Relaxed structures: Pm-3m NiAl(110) on Fm-3m Th(110)

3 cells of NiAl(110) on 2 of Th(110), with [1-11] along [001]; the film is strained by +1.5% and +1.5% in the plane and −0.6% along its normal. The learned potential PET-MAD placed the film on the substrate, for up to three pairs of terminations. DFT then relaxed up to 6 Å on each side of the interface, with the rest of the substrate held and the rest of the film rigid, and the same atoms of each slab alone.

The interface (18 Al, 18 Ni and 14 Th atoms), relaxed in r2SCAN+rVV10:
50
Lattice="0 5.0219 0 -7.102 0 0 0 0 35.84" pbc="T T F"
Th -7.08 0.018 6.826
Th -3.529 0.018 6.826
Th -5.31 2.518 8.43
Th -1.759 2.518 8.43
Th -7.093 0.001 10.155
Th -3.542 0.001 10.155
Th -5.327 2.511 11.841
Th -1.776 2.511 11.841
Th -3.588 0.007 13.628
Th -0.044 5.011 13.589
Th -5.38 2.522 15.464
Th -1.871 2.517 15.506
Th -0.064 0.055 17.045
Th -3.624 4.984 17.183
Ni -1.597 3.377 19.413
Ni -6.288 1.483 19.548
Al -3.964 2.445 19.467
Al -1.631 0.846 19.592
Al -6.272 3.983 19.678
Ni -4.001 4.963 19.754
Al -0.433 2.424 21.523
Al -5.197 0.769 21.627
Ni -2.818 1.568 21.586
Ni -5.11 3.239 21.626
Al -2.741 4.053 21.56
Ni -0.433 4.943 21.586
Al -1.613 0.74 23.587
Ni -6.364 1.594 23.594
Al -3.969 2.4 23.609
Ni -1.6 3.245 23.577
Al -6.347 4.091 23.588
Ni -3.97 4.901 23.583
Al -5.162 0.737 25.599
Ni -2.794 1.573 25.609
Al -0.427 2.411 25.599
Ni -5.162 3.247 25.609
Al -2.795 4.085 25.599
Ni -0.427 4.921 25.609
Al -1.611 0.738 27.615
Ni -6.345 1.575 27.56
Al -3.978 2.412 27.615
Ni -1.611 3.249 27.56
Al -6.345 4.086 27.615
Ni -3.978 4.923 27.56
Ni -2.791 1.579 29.517
Ni -5.158 3.253 29.517
Ni -0.423 4.927 29.517
Al -5.16 0.742 29.644
Al -0.425 2.416 29.644
Al -2.792 4.09 29.644

The strained slab of Pm-3m NiAl(110) alone (18 Al and 18 Ni atoms), relaxed in r2SCAN+rVV10:
36
Lattice="0 5.0219 0 -7.102 0 0 0 0 24" pbc="T T F"
Al -2.229 0.91 6.926
Al -4.597 2.585 6.926
Al -6.964 4.258 6.926
Ni -4.597 0.074 7.083
Ni -6.963 1.747 7.083
Ni -2.229 3.421 7.083
Ni -1.047 0.072 9.008
Al -5.781 0.909 8.974
Ni -3.414 1.746 9.008
Al -1.046 2.583 8.974
Ni -5.781 3.42 9.008
Al -3.414 4.257 8.974
Ni -4.598 0.071 10.977
Al -2.231 0.908 10.992
Ni -6.965 1.745 10.978
Al -4.598 2.582 10.992
Ni -2.231 3.419 10.977
Al -6.965 4.256 10.992
Ni -1.048 0.069 13.006
Al -5.783 0.907 12.996
Ni -3.415 1.743 13.006
Al -1.048 2.581 12.996
Ni -5.782 3.417 13.006
Al -3.415 4.255 12.996
Ni -4.599 0.071 14.957
Al -2.231 0.908 15.011
Ni -6.966 1.745 14.957
Al -4.599 2.582 15.011
Ni -2.231 3.419 14.957
Al -6.966 4.256 15.011
Ni -1.044 0.075 16.914
Ni -3.411 1.749 16.914
Ni -5.779 3.423 16.914
Al -5.78 0.912 17.04
Al -1.046 2.586 17.04
Al -3.413 4.26 17.04
